Relaxed structures from a DFT study of the gas-phase ligand exchange InCl3 + SiH2Cl2 → InHCl2 + SiHCl3

They can include metastable forms and fragments. Learned potentials proposed many of the starting structures.

The reactants' complex (5 Cl, 2 H, 1 In and 1 Si atoms, singlet), relaxed in ωB97X-D3(BJ):
9
pbc="F F F"
In -1.169 0.765 1.342
Cl -2.941 -0.126 2.492
Cl -1.53 2.383 -0.261
Cl 0.966 0.646 2.206
Cl 2.504 -1.708 -0.493
Si 0.997 -0.61 -1.265
H 0.838 -0.899 -2.698
H 1.131 0.813 -0.933
Cl -0.795 -1.264 -0.39
